Relaxed surfaces of TiSnO4 (P-421m)

Miller indices refer to the conventional cell with roughly a = 4.7 Å, c = 6.2 Å. A slab's termination, or an adsorbate's site, needn't be the most stable one. Unless it was free, the lattice is the bulk crystal's, which may come from another functional.

A (110) slab (32 O, 8 Sn and 8 Ti atoms), relaxed in r2SCAN:
48
Lattice="6.1889 0 0 0 6.6067 0 0 0 27.2415" pbc="T T F"
O 3.948 4.955 7.232
O 0.696 4.955 7.27
Ti 5.4 4.955 8.254
Sn 2.321 4.955 8.437
O 2.265 0.433 8.482
O 5.478 0.403 8.485
O 2.265 2.87 8.482
O 5.478 2.901 8.485
Sn 3.883 1.652 8.794
Ti 0.733 1.652 8.861
O 3.888 4.955 9.798
O 0.775 4.955 9.907
O 0.734 1.652 10.64
O 3.902 1.652 10.771
Ti 0.736 4.955 11.705
Sn 3.889 4.955 11.8
O 5.492 3.627 11.913
O 5.492 6.283 11.913
O 2.26 3.684 11.966
O 2.26 6.226 11.966
Sn 2.309 1.652 12.068
Ti 5.432 1.652 12.167
O 0.684 1.652 13.287
O 3.948 1.652 13.333
O 3.948 4.955 13.909
O 0.684 4.955 13.955
Ti 5.432 4.955 15.074
Sn 2.309 4.955 15.173
O 5.492 0.324 15.329
O 2.26 0.381 15.276
O 2.26 2.923 15.276
O 5.492 2.979 15.329
Sn 3.889 1.652 15.441
Ti 0.736 1.652 15.537
O 3.902 4.955 16.47
O 0.734 4.955 16.601
O 0.775 1.652 17.334
O 3.888 1.652 17.443
Ti 0.733 4.955 18.38
Sn 3.883 4.955 18.447
Sn 2.321 1.652 18.804
O 2.265 3.737 18.76
O 5.478 3.706 18.757
O 2.265 6.173 18.76
O 5.478 6.204 18.757
Ti 5.4 1.652 18.987
O 0.696 1.652 19.972
O 3.948 1.652 20.009

A (100) slab (24 O, 6 Sn and 6 Ti atoms), relaxed in r2SCAN:
36
Lattice="4.6717 0 0 0 6.1889 0 0 0 28.2398" pbc="T T F"
O 3.059 2.245 7.317
O 2.944 5.48 7.258
Ti 2.563 0.772 8.24
Sn 2.39 3.871 8.311
O 1.309 2.284 9.047
O 1.274 5.438 9.12
O 3.729 0.699 9.672
O 3.739 3.922 9.786
Sn 0.032 2.296 10.604
Ti 0.131 5.43 10.592
O 0.977 0.693 11.495
O 0.954 3.926 11.491
O 3.301 5.495 12.041
O 3.281 2.249 12.065
Ti 2.427 0.71 12.945
Sn 2.384 3.882 12.965
O 1.464 2.258 13.821
O 1.42 5.488 13.869
O 3.756 0.701 14.371
O 3.8 3.931 14.419
Sn 0.048 2.307 15.275
Ti 0.091 5.479 15.295
O 0.965 0.694 16.199
O 0.946 3.94 16.175
O 3.289 2.263 16.749
O 3.313 5.496 16.745
Ti 2.467 0.759 17.647
Sn 2.368 3.893 17.636
O 1.403 2.267 18.453
O 1.393 5.49 18.568
O 3.61 0.751 19.119
O 3.644 3.905 19.193
Sn 0.055 2.318 19.928
Ti 0.227 5.417 19.999
O 0.723 3.944 20.923
O 0.608 0.708 20.982
